Relaxed structures: amorphous SiO2/HfO2 with an oxide layer of 50% B and 50% Eu

Each slab has the added oxide between SiO2 below and HfO2 above. Learned potentials melted, quenched and relaxed it. DFT then relaxed only its middle, for up to 12 steps.

A slab (B4Eu4Hf24O108Si24), relaxed in r2SCAN:
164
Lattice="10.5 0 0 0 10.5 0 0 0 29" pbc="T T F"
O 7.549 8.555 5.285
O 10.416 8.448 5.421
O 9.002 6.321 5.466
O 5.518 10.246 5.629
O 6.22 2.295 5.816
Si 8.935 7.883 5.826
O 3.552 1.296 5.926
O 8.865 1.651 6.009
O 2.268 9.375 6.038
O 2.024 6.709 6.078
O 0.997 1.225 6.155
O 0.493 4.634 6.224
Si 5.123 1.172 6.306
O 8.237 4.099 6.276
Si 1.264 8.144 6.325
Si 6.49 9.203 6.364
Si 7.66 2.62 6.528
Si 9.44 5.14 6.494
Si 2.34 0.419 6.56
Si 1.809 5.321 6.945
Si 10.136 1.412 6.979
O 3.163 4.462 7.247
O 5.609 8.139 7.219
O 8.773 8.165 7.434
O 7.305 10.165 7.412
O 9.89 0.076 7.858
O 5.156 1.197 7.944
O 0.75 8.021 7.874
O 10.246 2.674 8.008
O 9.471 5.821 7.972
O 7.465 2.416 8.132
Si 8.641 9.618 8.136
O 2.434 0.303 8.17
O 1.423 5.681 8.498
O 5.323 3.706 8.644
Si 4.047 4.688 8.639
O 4.529 6.225 8.65
Si 0.167 6.698 8.67
Si 5.025 7.752 8.695
Si 6.013 2.256 8.841
O 3.753 8.69 9.111
Si 2.957 10.038 9.469
Si 9.856 2.903 9.625
O 6.247 7.864 9.729
O 8.33 9.448 9.709
O 8.542 3.853 9.979
O 0.69 3.509 10.216
O 3.588 4.471 10.236
O 0.048 7.049 10.241
O 1.659 9.651 10.335
O 3.824 0.556 10.388
O 9.516 1.458 10.368
O 6.035 1.857 10.405
Si 7.12 8.867 10.627
Si 5.194 0.739 11.238
O 6.117 4.525 11.176
Si 7.765 4.553 11.23
O 8.03 6.146 11.156
O 6.11 9.944 11.232
Si 4.629 5.092 11.439
O 4.338 6.655 11.744
Si 0.489 6.825 11.792
Si 9.678 1.048 11.925
Si 1.389 9.57 11.913
Eu 1.91 3.455 11.952
B 8.472 7.111 11.988
O 7.831 8.313 11.964
O 10.378 10.081 12.138
O 1.406 5.589 12.181
O 1.536 7.996 12.37
O 8.348 3.974 12.602
O 0.111 2.167 12.687
O 9.65 6.971 12.667
O 2.474 10.372 12.737
O 4.797 1.028 12.785
O 3.867 4.514 12.774
O 8.374 1.09 12.886
Hf 3.149 6.367 13.404
Si 3.403 0.838 13.654
O 2.709 2.265 13.787
Hf 9.145 2.833 14.038
O 6.171 5.262 14.163
B 6.695 4.19 14.55
O 2.034 5.201 14.715
O 7.522 7.992 14.705
Eu 7.879 10.114 14.654
O 0.004 4.065 14.838
O 4.231 7.206 14.775
O 7.287 3.137 14.911
B 0.652 5.327 15.02
O 3.485 0.118 15.092
O 9.346 1.395 15.487
O 0.09 6.387 15.543
Hf 6.119 6.969 15.465
Eu 2.035 3.027 15.833
B 2.379 10.32 15.939
O 6.614 0.305 16.099
O 1.473 0.808 16.21
O 2.267 9.061 16.432
O 6.367 5.588 16.943
O 5.868 8.161 17.034
Hf 10.063 1.14 17.287
Eu 0.359 7.609 17.39
O 3.324 3.525 17.462
O 10.056 9.692 17.517
O 6.118 2.795 17.61
Hf 3.895 8.359 17.557
O 0.627 2.834 17.694
O 2.359 6.873 17.843
O 4.394 10.376 17.832
Hf 6.339 0.927 17.94
Hf 5.211 4.411 18.199
O 8.674 7.533 18.263
O 8.372 0.722 18.513
O 4.679 6.723 18.605
Hf 6.777 6.95 18.695
Hf 2.067 3.437 19.134
Hf 8.985 9.261 19.326
O 3.275 8.704 19.472
O 3.66 4.64 19.59
O 6.409 5.139 19.627
Hf 3.636 0.199 19.653
O 2.103 1.486 19.66
O 1.191 5.124 19.745
Hf 2.921 6.487 19.704
O 0.285 8.517 19.734
O 6.877 8.647 19.727
O 5.41 1.234 19.754
O 4.546 3.237 21.39
O 9.798 3.24 21.381
O 4.547 6.733 21.39
O 9.799 6.732 21.38
O 4.551 10.233 21.388
O 9.802 10.232 21.38
O 1.826 3.228 21.582
O 7.073 3.232 21.585
O 1.826 6.728 21.584
O 7.075 6.731 21.586
O 1.828 10.229 21.579
O 7.076 10.231 21.581
Hf 0.716 1.478 21.864
Hf 5.963 1.481 21.874
Hf 0.712 4.979 21.867
Hf 5.961 4.982 21.875
Hf 0.716 8.477 21.865
Hf 5.964 8.482 21.874
Hf 3.296 3.227 22.974
Hf 8.551 3.231 22.968
Hf 3.298 6.727 22.974
Hf 8.552 6.729 22.969
Hf 3.298 10.227 22.972
Hf 8.552 10.23 22.966
O 4.594 1.481 23.346
O 9.846 1.483 23.334
O 4.591 4.982 23.349
O 9.844 4.984 23.341
O 4.593 8.48 23.345
O 9.846 8.48 23.337
O 2.151 1.476 23.396
O 7.406 1.48 23.395
O 2.151 4.976 23.397
O 7.404 4.981 23.399
O 2.151 8.479 23.396
O 7.405 8.482 23.396

A slab (B4Eu4Hf24O108Si24), relaxed in r2SCAN:
164
Lattice="10.5 0 0 0 10.5 0 0 0 29" pbc="T T F"
O 5.884 4.93 5.366
O 6.747 2.186 5.452
O 7.482 9.965 5.518
O 4.007 6.961 5.65
O 6.456 7.503 5.664
O 4.28 2.982 5.815
O 2.395 1.121 5.934
O 2.08 8.963 5.858
Si 5.82 3.424 6.021
O 1.711 3.65 6.018
O 1.597 6.34 5.987
Si 5.43 6.338 6.093
Si 7.099 0.85 6.318
Si 2.645 7.499 6.34
Si 7.484 8.54 6.33
O 9.919 5.189 6.437
O 8.898 7.745 6.376
Si 2.865 2.581 6.455
Si 1.023 4.974 6.629
Si 1.762 10.338 6.689
O 0.201 0.15 7.018
O 5.765 0.5 7.218
O 8.332 1.097 7.338
Si 9.241 6.435 7.267
O 6.34 3.605 7.562
O 5.428 6.012 7.708
O 2.886 7.628 7.944
O 7.07 8.876 7.878
O 7.943 5.783 7.958
Si 9.657 0.679 8.148
O 3.097 2.569 8.054
O 2.472 10.2 8.132
O 1.308 4.886 8.231
Si 6.574 5.019 8.345
O 10.321 6.966 8.388
Si 6.027 9.979 8.468
O 10.076 2.051 8.943
Si 3.154 8.936 8.866
O 4.735 9.194 8.996
Si 0.509 5.805 9.305
O 9.44 10.047 9.309
Si 3.211 2.64 9.641
O 6.507 0.381 9.71
O 6.411 4.987 9.932
O 9.729 5.077 9.995
O 4.044 3.934 10.134
O 4.059 1.343 10.165
O 1.76 2.703 10.334
Si 0.247 2.164 10.448
O 2.706 8.681 10.397
O 1.543 6.15 10.483
Si 5.584 1.197 10.737
Si 5.463 4.113 10.9
O 6.17 2.664 11.036
Si 9.541 10.045 10.964
O 0.299 0.705 11.173
O 9.933 3.086 11.509
Si 9.491 4.645 11.536
O 8.221 0.03 11.704
O 4.567 7.217 11.764
Si 3.222 8.1 11.81
O 10.262 8.87 11.785
O 8.021 4.881 12.109
Si 1.454 5.954 12.108
O 5.457 0.448 12.177
O 5.188 4.748 12.365
O 10.423 5.584 12.488
O 1.969 7.432 12.625
O 2.403 4.845 12.692
O 3.4 9.376 12.8
Si 5.191 6.273 12.979
Si 4.233 0.218 13.245
O 3.038 1.287 13.235
O 6.798 6.554 13.249
Eu 1.029 9.969 13.211
B 7.609 5.42 13.304
Eu 7.62 0.429 13.771
O 7.477 2.559 13.939
O 9.921 0.706 14.101
Eu 2.961 3.334 14.078
O 4.478 6.662 14.347
O 7.934 4.843 14.489
O 5.046 10.392 14.572
B 8.047 3.464 14.719
O 4.753 3.709 15.211
Eu 5.412 8.401 15.453
O 7.468 9.543 15.607
O 1.462 10.32 15.643
O 1.562 2.846 15.725
Hf 0.142 1.349 15.809
O 8.74 3.067 15.892
B 4.84 4.289 16.378
O 3.721 4.808 17.113
O 9.266 0.694 17.152
O 6.003 4.338 17.16
O 3.539 8.279 17.159
O 3.594 1.288 17.406
O 1.048 8.136 17.539
O 6.094 8.459 17.473
O 6.634 1.297 17.593
Hf 7.691 3.129 17.644
O 1.171 4.891 17.569
Hf 7.663 9.79 17.603
Hf 2.331 10.008 17.576
O 1.131 1.333 17.7
Hf 2.357 3.005 17.747
Hf 2.348 6.576 17.825
O 8.424 5.134 18.016
O 8.468 7.74 17.975
B 8.104 6.445 18.695
Hf 5.068 1.261 18.894
O 9.262 2.882 18.868
Hf 10.261 4.744 19.046
Hf 5.138 4.774 19.025
Hf 4.95 8.376 19.018
Hf 10.197 1.053 19.056
O 3.971 3.12 19.078
O 3.974 6.509 19.099
Hf 10.189 8.181 19.064
O 3.846 10.022 19.087
O 9.079 9.901 19.238
O 6.713 6.405 19.325
O 6.502 3.149 19.44
O 1.159 9.967 19.372
O 6.375 10.004 19.436
O 1.234 3.121 19.463
O 1.232 6.523 19.49
O 9.208 6.448 19.696
O 0.082 1.275 21.091
O 5.333 1.272 21.093
O 0.078 4.762 21.101
O 5.329 4.762 21.095
O 0.08 8.261 21.091
O 5.331 8.262 21.089
O 2.606 1.265 21.282
O 7.856 1.268 21.289
O 2.603 4.761 21.295
O 7.854 4.765 21.298
O 2.602 8.259 21.279
O 7.854 8.267 21.286
Hf 1.487 3.012 21.581
Hf 6.738 3.016 21.583
Hf 1.486 6.509 21.58
Hf 6.739 6.515 21.578
Hf 1.491 10.013 21.568
Hf 6.741 10.017 21.576
Hf 4.072 1.262 22.672
Hf 9.326 1.266 22.676
Hf 4.074 4.76 22.678
Hf 9.322 4.764 22.684
Hf 4.071 8.259 22.668
Hf 9.322 8.265 22.673
O 5.362 6.514 23.044
O 0.114 10.017 23.035
O 5.362 10.013 23.04
O 0.114 3.012 23.055
O 2.923 3.008 23.107
O 5.362 3.014 23.052
O 8.175 3.015 23.112
O 0.113 6.517 23.052
O 2.924 6.515 23.104
O 8.173 6.52 23.106
O 2.924 10.01 23.093
O 8.175 10.016 23.104

A slab (B4Eu4Hf24O108Si24), relaxed in r2SCAN:
164
Lattice="10.5 0 0 0 10.5 0 0 0 29" pbc="T T F"
O 0.84 8.941 5.387
O 9.098 7.178 5.63
O 5.346 7.885 5.706
O 3.725 9.862 5.651
O 6.382 10.398 5.841
O 8.989 4.465 5.892
O 1.665 0.791 5.954
O 8.192 1.866 6.047
O 2.261 3.598 6.119
O 4.191 5.452 6.083
O 6.791 5.821 6.107
Si 2.143 9.735 6.092
Si 9.937 8.491 6.166
Si 5.168 9.394 6.274
O 8.937 9.77 6.256
Si 8.383 5.905 6.376
Si 5.375 6.476 6.505
Si 7.77 0.373 6.555
Si 1.586 2.216 6.716
Si 9.028 3.075 6.744
O 0.037 2.566 6.922
Si 2.922 4.879 6.91
O 1.899 6.135 7.149
O 2.336 8.826 7.453
O 10.449 7.977 7.621
Si 1.474 7.513 7.929
O 5.347 9.317 7.903
O 8.534 5.994 8.002
O 2.355 1.893 8.103
O 5.153 6.781 8.102
O 7.542 0.557 8.151
O 8.458 3.424 8.242
O 3.437 4.273 8.341
Si 5.214 8.133 9.017
Si 8.52 4.809 9.112
Si 2.932 2.97 9.156
O 1.826 7.286 9.444
Si 7.81 0.678 9.754
O 6.703 8.007 9.79
O 1.681 3.575 10.02
O 9.882 4.849 9.981
O 3.95 2.189 10.105
O 9.245 0.007 10.211
O 7.309 4.633 10.238
O 4.19 8.389 10.199
O 7.743 2.138 10.431
O 6.621 10.436 10.587
Si 0.684 4.53 10.852
Si 1.437 7.453 10.982
O 0.058 8.274 11.005
Si 6.841 8.922 11.119
Si 7.144 3.357 11.275
O 4.397 6.077 11.341
O 1.25 5.921 11.443
Si 9.708 9.557 11.472
Si 4.088 2.206 11.705
Si 4.197 7.63 11.761
O 5.575 3 11.851
O 2.557 8.117 11.95
O 8.261 8.887 11.958
O 5.688 8.473 12.18
O 0.491 3.758 12.279
O 3.501 0.88 12.419
O 3.127 3.359 12.423
O 0.192 10.324 12.537
O 7.978 3.605 12.643
Eu 4.608 4.998 13.174
Si 1.749 3.772 13.292
Hf 1.88 0.227 13.531
O 6.735 5.643 13.591
O 4.253 7.206 13.551
Si 7.835 4.502 14.016
O 1.418 2.341 14.096
O 2.272 5.037 14.115
Eu 6.419 7.766 14.329
O 5.677 1.5 14.381
O 9.274 5.222 14.418
O 2.422 9.258 14.545
O 6.999 9.951 14.49
B 6.077 0.276 14.838
B 4.533 2.095 14.894
Eu 2.668 7.213 15.126
O 3.493 1.176 15.234
O 4.485 3.374 15.226
B 0.71 2.065 15.278
O 7.344 3.726 15.318
O 0.743 0.708 15.551
Si 9.308 6.146 15.758
O 0.223 7.014 15.84
O 7.947 6.989 15.855
O 0.169 3.04 16
B 3.887 0.208 16.14
O 4.981 7.291 16.089
O 5.272 10.382 16.064
Eu 6.066 3.425 17.029
O 3.146 10.27 17.148
O 9.558 5.37 17.258
O 2.234 8.062 17.35
Hf 1.083 0.131 17.534
O 7.489 1.672 17.513
O 2.067 2.042 17.623
O 7.482 8.809 17.635
O 1.739 5.25 17.711
Hf 6.046 7.246 17.714
O 6.784 5.381 17.802
Hf 6.369 0.015 17.908
Hf 0.643 3.504 17.853
Hf 0.602 7.008 17.868
O 10.366 9.074 18.158
O 10.258 1.381 18.348
O 5.035 1.311 18.54
O 4.235 3.774 18.572
O 5.157 9.058 18.621
O 4.375 6.759 18.812
Hf 3.267 8.653 18.971
Hf 3.325 2 19.137
Hf 8.334 5.289 19.083
Hf 8.54 1.978 19.183
O 9.671 3.711 19.181
Hf 3.143 5.277 19.191
Hf 8.672 8.642 19.215
O 9.69 6.884 19.316
O 2.2 10.484 19.482
O 7.619 0.048 19.611
O 7.241 3.528 19.636
O 7.246 7.114 19.64
O 1.922 3.549 19.698
O 1.938 7.079 19.663
O 3.199 1.793 21.276
O 8.447 1.805 21.268
O 3.201 5.299 21.275
O 8.45 5.291 21.268
O 3.197 8.796 21.276
O 8.445 8.792 21.267
O 0.673 1.798 21.462
O 5.921 1.798 21.463
O 0.676 5.299 21.467
O 5.924 5.296 21.461
O 0.671 8.798 21.462
O 5.92 8.798 21.463
Hf 1.79 0.047 21.758
Hf 7.037 0.048 21.751
Hf 1.793 3.547 21.759
Hf 7.044 3.547 21.753
Hf 1.792 7.048 21.76
Hf 7.039 7.047 21.75
Hf 4.458 1.795 22.858
Hf 9.705 1.797 22.852
Hf 4.461 5.295 22.856
Hf 9.705 5.295 22.854
Hf 4.455 8.795 22.859
Hf 9.703 8.795 22.851
O 3.164 0.046 23.23
O 8.414 0.048 23.216
O 3.169 3.548 23.228
O 8.416 3.549 23.229
O 3.167 7.048 23.232
O 8.415 7.044 23.22
O 0.354 0.047 23.28
O 5.607 0.047 23.283
O 0.358 3.545 23.282
O 5.611 3.546 23.281
O 0.355 7.048 23.284
O 5.609 7.045 23.279

A slab (B4Eu4Hf24O108Si24), relaxed in r2SCAN:
164
Lattice="10.5 0 0 0 10.5 0 0 0 29" pbc="T T F"
O 9.739 0.756 5.167
O 1.187 9.284 5.297
O 9.006 8.667 5.495
O 8.738 3.546 5.594
O 8.251 6.157 5.579
Si 10.173 9.781 5.753
O 3.973 8.956 5.896
O 6.047 0.08 6.012
O 2.245 6.961 5.954
Si 9.345 2.083 6.078
O 5.645 2.652 6.104
O 3.972 4.904 6.103
O 6.487 8.022 6.165
Si 2.411 8.58 6.168
Si 8.047 7.609 6.292
Si 8.325 4.835 6.516
O 3.032 2.526 6.621
Si 5.438 9.182 6.571
O 0.265 2.458 6.744
Si 4.377 3.445 6.735
Si 6.451 1.424 6.816
O 8.058 1.578 6.938
Si 2.793 5.747 6.882
Si 1.647 2.975 7.376
O 1.712 4.614 7.354
O 6.914 4.845 7.362
O 10.213 9.863 7.374
O 9.506 5.06 7.628
O 2.159 9.079 7.704
O 8.411 7.379 7.901
O 3.34 6.514 8.195
O 5.422 9.258 8.214
O 5.941 1.275 8.348
O 4.755 3.789 8.295
O 0.404 7.352 8.298
Si 0.667 8.96 8.318
Si 9.608 6.411 8.526
Si 6.05 4.673 8.743
O 1.731 2.239 8.805
O 5.625 6.09 9.347
Si 5.91 10.406 9.258
Si 4.083 6.521 9.634
O 0.421 9.396 9.846
O 6.836 3.817 9.877
O 7.3 9.969 9.904
O 9.451 5.915 10.028
Si 1.381 2.314 10.386
O 3.284 5.348 10.379
O 4.839 0.173 10.476
O 10.29 2.527 10.705
O 4.137 7.735 10.717
O 1.738 0.863 10.985
O 2.087 3.408 11.329
Si 0.793 10.087 11.251
Si 6.747 3.244 11.37
O 7.921 2.171 11.608
Si 2.369 4.991 11.642
Si 9.91 6.027 11.569
O 1.006 5.893 11.665
O 9.802 0.201 11.818
O 5.374 2.388 11.773
Eu 7.82 9.265 11.842
Si 9.463 1.845 11.922
Si 5.101 0.727 11.982
O 6.163 7.384 11.966
B 4.805 7.72 11.959
O 9.04 7.281 12.134
O 1.508 9.11 12.268
O 6.572 4.465 12.429
O 9.217 4.869 12.487
O 6.338 0.051 12.727
O 3.801 0.676 12.95
O 3.201 5.099 12.986
Hf 7.418 6.259 13.145
O 4.18 8.058 13.121
O 9.757 2.281 13.457
Eu 4.635 3.675 13.607
Hf 2.843 9.59 13.676
O 7.546 8.084 14.1
Hf 9.754 4.073 14.326
O 5.829 5.755 14.646
O 1.008 4.633 14.762
O 8.363 5.496 14.798
O 1.442 10.311 14.766
O 6.652 2.94 15.006
B 7.458 8.793 15.246
O 0.668 7.222 15.277
O 4.337 2.639 15.561
O 3.582 8.831 15.584
O 8.402 9.754 15.563
Si 1.329 5.875 15.806
Hf 4.625 6.972 15.816
B 5.594 2.725 15.935
O 2.954 6.011 15.917
Hf 7.035 4.755 16.112
O 6.405 8.504 16.13
Eu 0.223 9.19 16.06
O 9.109 3.531 16.23
Eu 8.461 1.349 16.435
O 5.372 5.511 17.15
O 6.085 3.085 17.2
O 0.602 5.396 17.21
Si 3.29 9.1 17.199
O 10.304 0.603 17.432
O 1.793 9.006 17.627
O 4.401 7.958 17.721
O 8.009 5.382 17.75
O 4.157 10.399 17.775
O 7.11 0.453 17.892
Hf 9.775 4.302 18.131
Hf 6.074 9.213 18.081
O 3.236 2.552 18.38
Hf 4.764 4.096 18.565
O 8.833 2.487 18.76
O 0.924 3.082 18.772
B 2.251 3.464 18.789
O 7.31 7.956 18.827
Hf 0.21 1.107 19.246
O 2.804 4.631 19.206
Hf 3.984 0.987 19.474
Hf 7.504 6.183 19.532
O 5.543 2.38 19.555
Hf 7.374 1.41 19.667
O 2.082 0.462 19.83
O 5.845 5.128 19.858
O 9.21 5.187 19.89
O 5.709 10.302 19.891
O 9.083 0.202 19.959
O 0.414 3.392 21.519
O 3.939 3.393 21.521
O 7.427 3.39 21.524
O 0.429 8.643 21.517
O 3.949 8.645 21.514
O 7.439 8.642 21.519
O 0.43 0.671 21.71
O 3.934 0.672 21.708
O 7.433 0.672 21.716
O 0.431 5.918 21.717
O 3.937 5.92 21.718
O 7.433 5.921 21.723
Hf 2.182 4.812 22.001
Hf 5.685 4.807 22.01
Hf 9.179 4.806 22.007
Hf 2.183 10.061 21.994
Hf 5.685 10.057 21.998
Hf 9.181 10.057 22
Hf 0.426 2.144 23.102
Hf 3.931 2.143 23.102
Hf 7.429 2.144 23.109
Hf 0.435 7.396 23.103
Hf 3.94 7.398 23.102
Hf 7.437 7.397 23.109
O 2.18 1.003 23.52
O 5.676 0.997 23.525
O 9.182 0.998 23.527
O 2.173 3.442 23.469
O 5.679 3.44 23.487
O 9.172 3.441 23.485
O 2.186 6.256 23.526
O 5.684 6.252 23.534
O 9.188 6.25 23.531
O 2.19 8.695 23.466
O 5.69 8.694 23.477
O 9.186 8.693 23.48

A slab (B4Eu4Hf24O108Si24), relaxed in r2SCAN:
164
Lattice="10.5 0 0 0 10.5 0 0 0 29" pbc="T T F"
O 0.157 7.94 5.327
O 8.508 2.124 5.359
O 2.84 7.321 5.41
O 8 7.351 5.37
O 0.565 1.267 5.514
O 2.162 9.77 5.524
O 5.884 2.443 5.599
O 5.411 6.386 5.574
O 3.276 1.653 5.73
O 7.429 4.682 5.728
O 9.048 9.944 5.725
Si 1.643 8.293 5.907
Si 9.534 1 5.992
Si 7.337 3.072 6.033
Si 6.974 6.236 6.046
Si 9.2 8.319 5.976
Si 1.981 0.748 6.139
Si 3.934 6.487 6.269
Si 4.66 1.943 6.549
O 3.195 5.057 6.494
O 4.979 0.571 7.364
O 1.437 8.235 7.504
O 9.583 1.3 7.596
O 7.467 2.858 7.641
O 4.41 3.12 7.638
O 7.012 6.582 7.647
O 9.196 7.953 7.579
O 4.149 7.168 7.71
O 1.915 0.639 7.785
Si 3.121 4.091 7.782
O 1.792 3.168 7.914
O 7.395 0.229 8.211
Si 8.22 1.629 8.399
Si 5.835 0.018 8.617
Si 8.152 7.243 8.607
O 5.529 8.957 8.783
Si 1.863 1.843 8.876
Si 4.393 7.888 9.097
Si 1.53 8.493 9.128
O 3.189 4.822 9.195
O 8.812 5.98 9.39
O 3.074 8.672 9.533
O 7.802 8.351 9.69
O 0.462 1.815 9.76
O 8.361 2.188 9.893
O 0.775 9.72 9.867
O 0.993 7.228 9.977
O 5.709 0.651 10.124
O 2.653 1.175 10.191
O 4.668 6.689 10.15
Si 3.799 5.351 10.575
Si 1.116 0.598 10.654
Si 9.027 5.724 10.967
O 0.027 5.318 11.306
Si 7.532 8.438 11.276
Si 8.23 2.797 11.374
O 4.822 4.468 11.396
O 8.022 4.468 11.4
Si 1.171 6.48 11.413
O 2.605 5.807 11.536
Si 6.36 0.549 11.629
O 7.685 10.022 11.64
O 8.444 7.065 11.751
O 6.119 8.005 11.789
O 6.971 2.019 12.021
O 9.626 2.632 12.148
O 0.629 0.485 12.188
Eu 6.201 5.903 12.219
O 5.295 0.089 12.717
O 0.914 7.404 12.717
Si 10.495 1.691 13.119
B 4.271 10.139 13.493
O 1.294 2.469 13.689
O 4.722 6.411 13.706
B 0.302 7.046 13.95
O 4.23 8.763 13.922
O 3.256 0.32 13.966
O 9.946 6.056 13.959
O 9.527 1.112 14.302
O 7.949 2.956 14.442
B 4.261 7.5 14.375
B 8.382 1.757 14.905
O 0.673 7.772 15.024
Si 1.835 2.76 15.187
Eu 9.081 4.649 15.321
Eu 2.119 9.564 15.319
O 3.332 3.364 15.415
Eu 4.915 5.017 15.514
O 7.096 5.917 15.503
O 3.78 7.228 15.635
O 0.526 3.492 15.876
O 7.851 1.222 16.044
O 1.916 1.473 16.23
O 9.195 5.948 17.145
O 0.835 9.321 17.112
O 5.581 3.492 17.238
Hf 7.295 7.012 17.207
O 3.276 9.462 17.22
O 5.348 6.049 17.385
Hf 0.154 7.454 17.434
O 8.793 8.445 17.402
O 5.839 8.511 17.439
O 9.005 3.225 17.531
Hf 3.698 2.362 17.597
Hf 7.125 2.117 17.675
O 2.072 6.791 17.703
Hf 3.949 7.539 17.73
Hf 0.541 2.399 17.773
O 2.195 3.799 17.759
O 5.231 1.056 17.923
O 10.349 0.732 18.574
O 2.366 1.306 18.663
Hf 1.933 9.899 18.743
O 7.501 0.54 18.797
Hf 9.061 4.75 18.949
O 7.332 5.884 18.907
Hf 5.756 9.849 18.928
Hf 9.059 9.758 18.937
Hf 5.529 4.762 19.007
Hf 2 5.214 19.1
O 0.149 6.028 19.111
O 3.874 6.014 19.309
O 4.082 3.309 19.389
O 7.233 3.378 19.395
O 0.294 3.497 19.434
O 0.305 8.64 19.406
O 3.858 8.816 19.431
O 7.325 8.66 19.516
O 2.08 4.573 21.064
O 5.577 4.58 21.062
O 9.079 4.574 21.059
O 2.081 9.822 21.063
O 5.578 9.829 21.06
O 9.075 9.825 21.061
O 2.078 2.045 21.256
O 9.079 2.047 21.256
O 5.577 2.052 21.254
O 2.078 7.294 21.258
O 5.578 7.302 21.261
O 9.078 7.297 21.251
Hf 0.329 3.161 21.546
Hf 3.827 3.165 21.545
Hf 7.328 3.166 21.543
Hf 0.329 8.411 21.543
Hf 3.826 8.414 21.547
Hf 7.329 8.416 21.544
Hf 2.077 0.575 22.648
Hf 5.577 0.579 22.644
Hf 9.076 0.576 22.646
Hf 2.077 5.825 22.649
Hf 5.577 5.828 22.649
Hf 9.077 5.827 22.643
O 0.328 4.531 23.017
O 3.829 4.533 23.02
O 7.328 4.534 23.017
O 0.326 9.781 23.014
O 3.829 9.783 23.021
O 7.328 9.784 23.019
O 0.327 1.723 23.075
O 3.827 1.724 23.072
O 7.326 1.726 23.069
O 0.325 6.974 23.072
O 3.825 6.974 23.076
O 7.331 6.976 23.071

A slab (B4Eu4Hf24O108Si24), relaxed in r2SCAN:
164
Lattice="10.5 0 0 0 10.5 0 0 0 29" pbc="T T F"
O 2.934 7.616 5.067
O 2.021 5.082 5.221
O 2.283 10.496 5.435
O 10.009 3.853 5.586
O 4.697 5.555 5.625
O 1.854 2.555 5.84
O 7.084 4.106 5.841
Si 3.159 6.142 5.751
Si 2.674 8.983 5.949
Si 1.091 3.98 6.019
O 6.705 0.15 6.199
Si 2.622 1.268 6.419
O 4.266 1.364 6.407
Si 8.585 3.684 6.432
O 9.384 10.019 6.396
Si 6.032 5.204 6.515
O 4.204 9.258 6.526
Si 5.177 0.056 6.806
O 8.49 2.088 6.776
O 6.965 6.523 6.769
O 1.292 8.655 6.78
Si 8.154 0.487 6.927
O 9.471 7.399 6.999
Si 10.236 8.835 7.192
O 2.877 6.383 7.338
O 1.141 4.42 7.585
O 8.774 4.814 7.613
Si 8.352 6.4 7.631
O 2.164 1.002 7.979
O 5.543 4.683 7.989
Si 2.068 5.465 8.402
O 5.476 10.496 8.369
O 8.065 0.122 8.505
O 10.206 9.215 8.772
O 8.321 6.797 9.209
O 3.252 4.772 9.295
O 1.154 6.462 9.298
Si 4.871 4.808 9.452
Si 2.228 1.355 9.596
Si 4.873 10.417 9.886
Si 7.75 0.513 10.036
O 3.792 1.121 10.041
O 7.71 2.112 10.058
O 1.652 2.706 10.188
O 5.343 6.178 10.181
Si 10.443 9.806 10.209
O 1.258 0.214 10.318
O 5.511 3.569 10.306
O 3.973 9.142 10.403
O 8.011 4.574 10.534
Si 8.489 6.102 10.673
O 6.324 10.486 10.663
Si 7.029 3.333 10.84
Si 0.891 7 10.8
O 9.09 10.467 10.822
O 10.045 6.156 11.23
O 0.311 8.521 11.165
O 2.404 7.17 11.422
Si 5.844 6.45 11.735
O 7.444 6.821 11.682
Si 3.605 8.26 11.732
O 5.03 7.747 12.24
Eu 1.07 2.851 12.331
O 7.038 3.038 12.449
O 5.424 5.251 12.658
O 9.432 3.101 12.761
B 8.232 3.482 13.128
O 3.067 9.078 13.054
O 1.389 4.793 13.23
O 1.373 0.941 13.594
O 3.503 2.404 13.591
Eu 0.618 9.245 13.563
O 7.87 4.498 14.043
O 8.937 9.365 14.046
Eu 5.26 3.702 14.102
O 1.101 7.256 14.313
B 3.557 9.2 14.404
Si 2.677 1.363 14.524
Si 1.054 5.683 14.5
O 7.515 1.521 14.736
O 8.299 7.099 14.688
B 8.277 8.489 14.895
O 3.47 10.463 14.889
Si 8.51 5.548 15.116
O 10.123 5.162 15.238
O 3.906 8.134 15.163
O 10.131 2.104 15.634
O 0.339 9.73 15.708
Hf 9.158 0.434 15.754
O 2.014 5.19 15.774
O 4.811 5.199 15.817
O 2.313 2.124 15.919
B 7.079 2.067 15.876
O 7.722 9.121 15.977
O 6.232 3.086 16.119
Hf 3.447 6.603 16.369
Hf 0.78 3.427 16.492
O 7.898 5.183 16.569
O 7.66 1.381 16.989
O 4.637 0.754 17.372
O 2.03 7.558 17.548
Hf 0.402 8.854 17.489
Hf 5.832 4.671 17.56
O 9.528 7.413 17.603
Eu 6.346 10.02 17.563
O 9.7 0.071 17.951
O 9.732 3.442 17.962
O 4.538 6.403 18.03
O 1.803 3.088 18.134
Hf 8.977 5.645 18.297
O 1.872 10.497 18.327
Hf 3.235 1.579 18.368
O 0.559 5.474 18.482
O 4.584 3.55 18.679
O 6.936 6.076 18.748
Hf 8.368 2.025 18.779
O 7.084 3.488 19.055
O 5.703 9.045 19.365
O 7.273 0.491 19.498
Hf 1.693 6.883 19.515
O 0.533 8.574 19.591
Hf 0.752 3.749 19.74
Hf 5.477 7.102 19.824
Hf 0.598 0.112 19.901
O 2.33 5.007 20.099
O 4.483 1.405 20.184
O 1.903 1.707 20.169
O 9.758 1.74 20.241
O 9.401 4.834 20.193
O 3.367 7.766 20.171
Hf 5.467 3.353 20.577
Hf 5.827 10.422 20.948
O 4.927 5.469 20.974
O 7.284 6.916 21.296
O 6.741 2.043 21.457
O 5.294 8.308 21.625
O 1.767 10.116 21.624
O 1.402 3.472 21.749
O 9.778 10.091 21.747
O 1.621 6.732 21.764
Hf 2.978 1.48 21.886
Hf 8.584 1.337 22.038
O 4.026 3.298 22.038
Hf 8.617 5.16 22.003
O 9.663 6.95 22.001
Hf 2.921 5.093 22.063
Hf 3.209 8.517 22.072
O 9.273 3.256 22.242
O 4.205 10.441 22.31
Hf 8.28 8.46 22.409
O 7.277 10.253 22.406
O 6.708 4.673 22.783
Hf 5.834 6.536 22.862
O 3.839 6.683 23.124
Hf 0.585 10.19 23.336
Hf 0.409 3.305 23.443
O 1.797 1.521 23.548
Hf 0.524 6.843 23.462
O 9.793 1.34 23.73
O 1.878 8.568 23.702
O 1.79 4.947 23.771
O 9.814 5.13 23.783
O 7.11 7.663 23.814
O 9.851 8.6 23.887
